Relaxed structures: amorphous Hf40Zr33Ta27 oxide

A learned potential made each cell by melting and quenching, and DFT then relaxed it at 0 K.

A cell of the glass, with its volume free (Hf13O71Ta10Zr10), relaxed in r2SCAN+rVV10:
104
Lattice="10.8994 0 0 0 10.8994 0 0 0 10.8994" pbc="T T T"
O 1.21 10.884 0.021
O 3.867 10.692 0.305
O 9.524 0.265 0.415
O 4.766 4.446 0.47
Hf 4.647 6.703 0.487
O 2.694 2.928 0.599
Ta 1.193 1.665 0.825
Hf 1.431 6.747 0.93
O 6.059 8.957 1.105
O 0.611 8.727 1.221
O 8.359 2.512 1.251
O 3.184 7.891 1.348
O 0.63 4.849 1.379
Ta 5.436 10.717 1.353
Zr 2.498 9.795 1.483
Hf 7.588 7.583 1.63
O 5.132 1.96 1.718
Hf 9.474 4.337 1.716
O 8.916 6.153 1.741
O 5.862 6.295 2.039
Ta 3.97 3.564 2.051
O 7.096 0.351 2.259
O 2.308 0.846 2.264
O 10.865 1.702 2.289
Hf 9.144 0.188 2.377
O 9.001 9.029 2.471
O 3.368 5.413 2.563
Zr 6.909 2.422 2.777
O 4.343 10.185 2.851
O 1.03 6.835 3.004
O 2.539 3.124 3.338
O 8.13 3.962 3.408
O 5.345 3.922 3.469
Hf 1.481 4.895 3.466
Zr 10.817 8.475 3.485
O 10.568 4.002 3.552
O 6.754 7.874 3.553
O 1.94 9.647 3.637
O 10.578 10.537 3.741
O 8.588 1.521 3.831
Hf 5.183 6.396 3.908
Hf 1.253 0.878 3.991
O 9.322 7.118 4.314
O 3.963 7.856 4.321
O 6.214 1.822 4.624
Ta 9.364 3.039 4.726
Ta 3.67 9.658 4.72
Ta 7.876 8.027 5.136
O 2.875 0.685 5.259
O 0.085 2.077 5.309
O 8.013 9.931 5.282
O 1.203 5.208 5.417
Hf 5.055 3.33 5.538
O 4.315 5.308 5.527
O 0.26 8.161 5.507
O 5.36 10.2 5.45
O 6.401 6.736 5.593
Ta 6.891 0.455 5.949
O 9.116 4.479 5.939
Zr 10.27 6.305 6.242
O 8.555 1.819 6.353
O 3.223 3.231 6.439
O 2.732 9.229 6.397
O 6.479 4.26 6.527
O 0.205 10.552 6.585
O 8.632 7.417 6.733
O 5.378 1.725 6.853
Zr 2.603 5.338 6.949
Hf 3.148 1.382 7.248
Ta 10.437 1.289 7.333
Ta 5.684 6.141 7.337
O 3.806 6.987 7.33
Ta 0.856 8.835 7.282
O 1.067 6.799 7.403
O 6.976 10.835 7.733
Zr 8.124 4.103 7.824
O 1.309 1.629 7.887
O 6.016 8.048 7.945
O 9.744 5.484 8.073
Hf 3.84 8.805 8.243
O 4.235 10.752 8.158
O 9.868 2.967 8.331
O 4.465 4.885 8.303
O 10.289 8.816 8.447
O 7.057 5.652 8.501
O 1.794 4.405 8.654
O 9.767 0.442 8.882
Zr 5.771 1.183 8.905
O 1.963 9.004 8.877
O 3.996 2.229 9.063
O 7.331 2.543 9.108
Zr 10.85 4.904 9.578
Hf 3.455 4.034 9.795
Hf 6.658 8.705 9.8
O 4.588 8.256 10.002
Zr 9.079 2.053 10.192
O 0.154 6.753 10.323
Zr 10.341 9.437 10.33
O 6.381 10.823 10.365
O 0.18 2.696 10.525
O 9.173 4.26 10.542
O 2.866 5.907 10.62
O 6.643 6.944 10.716
O 8.523 8.687 10.69

A cell of the glass, with its volume free (Hf13O68Ta8Zr11), relaxed in r2SCAN+rVV10:
100
Lattice="10.7038 0 0 0 10.7038 0 0 0 10.7038" pbc="T T T"
O 2.825 9.315 0
O 10.36 5.248 0.112
O 4.784 3.611 0.437
O 8.481 9.809 0.449
O 3.864 1.347 0.486
O 9.144 1.633 0.463
Hf 1.335 6.039 0.638
O 8.654 7.385 0.701
O 0.32 10.433 0.709
Hf 5.321 5.517 0.94
Hf 7.737 3.173 1.049
O 3.42 6.941 0.985
Ta 10.118 8.798 1.032
O 5.662 9.709 1.008
O 1.457 1.918 1.237
Zr 2.907 3.339 1.527
O 6.353 7.217 1.54
Hf 5.027 0.533 2.01
Zr 10.388 1.399 2.094
O 1.075 7.846 2.108
O 9.394 3.332 2.225
O 6.681 4.482 2.192
O 1.414 4.732 2.262
O 4.107 4.874 2.44
O 6.573 1.914 2.47
Ta 7.88 7.145 2.75
Zr 3.063 8.093 2.662
O 3.418 10.04 2.683
O 9.395 8.486 2.822
O 9.126 5.809 2.856
O 3.902 2.192 2.998
Hf 5.375 3.521 3.394
O 8.893 0.863 3.488
Hf 10.514 4.536 3.531
O 0.399 10.531 3.485
O 0.329 2.458 3.926
O 5.376 0.116 4.01
O 6.752 6.206 4.04
O 7.24 8.711 3.979
O 4.086 7.173 4.35
Zr 0.152 8.536 4.366
Zr 7.203 0.982 4.535
O 0.66 6.395 4.476
O 2.239 8.749 4.498
Hf 3.421 10.579 4.756
O 6.206 2.629 5.031
O 4.44 4.498 4.97
Ta 10.422 0.992 5.07
Ta 5.414 6.149 5.356
O 9.232 7.399 5.377
O 9.827 4.471 5.489
O 9.54 9.9 5.533
O 1.566 0.327 5.651
Ta 7.839 8.676 5.712
O 8.704 1.853 5.759
O 3.908 1.353 6.089
O 6.895 10.318 6.235
Zr 2.812 7.619 6.26
O 4.095 9.418 6.261
Zr 10.613 6.111 6.444
O 0.746 8.227 6.434
O 6.325 4.767 6.479
O 6.726 7.382 6.504
Hf 4.937 3.179 6.615
O 0.259 2.098 6.696
O 1.9 5.848 6.928
O 4.462 6.575 7.039
Hf 9.292 3.262 7.123
O 2.913 3.45 7.162
Zr 2.145 1.433 7.342
Hf 5.305 10.43 7.661
O 5.885 1.742 7.771
O 0.148 4.427 8.086
O 8.3 4.884 8.06
O 9.973 7.072 8.181
O 2.512 8.409 8.17
Zr 6.264 5.72 8.287
Hf 0.392 8.811 8.377
O 8.8 2.02 8.567
O 5.004 4.015 8.551
Ta 1.966 4.435 8.565
O 1.297 10.682 8.6
O 3.802 0.731 8.744
O 9.513 9.983 8.726
O 5.012 8.821 9.005
O 7.386 7.237 9.13
O 6.878 10.295 9.091
O 1.832 2.478 9.15
O 2.199 6.303 9.416
Ta 8.443 0.579 9.65
Hf 5.051 2.253 9.634
Hf 8.974 6.002 9.656
Ta 3.518 7.857 9.711
O 4.981 6.438 9.84
O 0.356 7.918 10.335
Zr 2.093 0.562 10.397
O 6.78 1.791 10.473
O 7.299 4.819 10.465
Zr 6.834 8.642 10.514
O 2.302 4.347 10.567

A cell of the glass, with its volume free (Hf12O69Ta10Zr10), relaxed in r2SCAN+rVV10:
101
Lattice="10.8119 0 0 0 10.8119 0 0 0 10.8119" pbc="T T T"
O 2.799 10.112 0.002
O 9.392 3.053 0.073
O 2.834 7.195 0.146
Zr 6.447 10.757 0.123
O 8.174 7.465 0.411
Hf 9.646 8.948 0.497
O 5.351 9.107 0.467
O 2.815 3.193 0.586
O 5.982 6.279 0.582
O 0.043 7.249 0.603
Zr 0.129 1.892 0.666
O 9.934 0.187 0.861
Hf 3.145 1.168 0.887
Hf 10.445 5.323 1.138
O 7.232 1.397 1.339
Hf 3.429 8.696 1.273
Ta 7.702 3.266 1.465
Hf 6.582 7.926 1.606
O 3.78 5.25 1.753
O 7.571 9.668 1.813
O 0.637 3.74 1.995
O 1.45 1.411 2.184
O 8.768 4.743 2.216
O 4.004 10.561 2.268
O 6.243 3.94 2.358
O 10.027 9.038 2.506
O 9.278 2.137 2.555
Hf 2.777 3.737 2.62
O 4.695 7.638 2.593
Hf 8.916 0.092 2.75
O 3.949 2.108 2.664
O 2.171 8.661 2.846
Hf 5.385 5.619 3.095
O 10.71 6.22 3.081
O 7.237 6.865 3.221
Zr 0.205 2.312 3.719
Ta 4.46 0.643 3.941
Zr 0.458 7.964 3.861
O 10.489 0.31 4.073
O 6.142 1.644 4.191
O 4.157 4.507 4.172
Zr 8.892 5.593 4.192
O 5.493 9.822 4.291
O 1.811 3.466 4.427
Zr 3.801 8.414 4.475
O 9.984 3.832 4.579
O 8.144 10.43 4.582
O 7.133 4.493 4.724
O 9.234 7.594 4.715
O 2.296 7.164 4.82
O 5.427 7.144 4.893
Zr 7.292 8.591 4.98
O 3.009 10.426 4.989
O 3.677 1.882 5.293
Ta 6.849 2.802 5.451
O 0.365 1.83 5.812
O 8.418 1.983 5.914
Hf 9.646 0.311 6.038
Zr 3.481 3.955 6.007
O 0.407 8.044 6.077
O 9.762 5.537 6.197
Hf 0.281 3.884 6.345
O 7.496 6.871 6.281
Ta 2.259 0.983 6.413
O 1.82 5.163 6.385
O 8.905 9.184 6.547
O 3.918 8.071 6.636
O 5.477 2.849 6.743
O 4.631 5.434 6.825
O 6.405 9.034 6.831
Hf 2.095 7.087 6.925
Ta 9.52 7.303 6.918
Ta 5.569 7.035 6.968
O 2.175 2.791 7.129
O 0.818 10.657 7.145
O 8.844 0.354 7.922
O 3.263 0.552 7.934
O 10.116 3.388 8.022
O 0.158 6.763 8.192
Ta 7.725 9.708 8.216
O 7.655 5.07 8.309
O 8.513 7.81 8.564
O 2.204 8.425 8.552
Zr 5.277 2.105 8.752
O 2.608 6.003 8.76
O 6.004 7.038 8.834
O 6.202 10.797 8.836
O 7.25 2.409 8.886
Ta 8.638 3.689 9.126
Zr 1.695 10.297 9.058
O 4.438 3.775 9.307
Ta 1.221 7.129 9.792
O 0.245 9.09 9.867
Ta 7.348 6.171 9.982
O 8.098 9.809 10.126
O 1.437 1.271 10.168
O 9.239 5.415 10.17
Hf 3.285 4.979 10.463
O 4.862 1.294 10.623
O 1.202 5.203 10.602
O 7.162 4.202 10.693
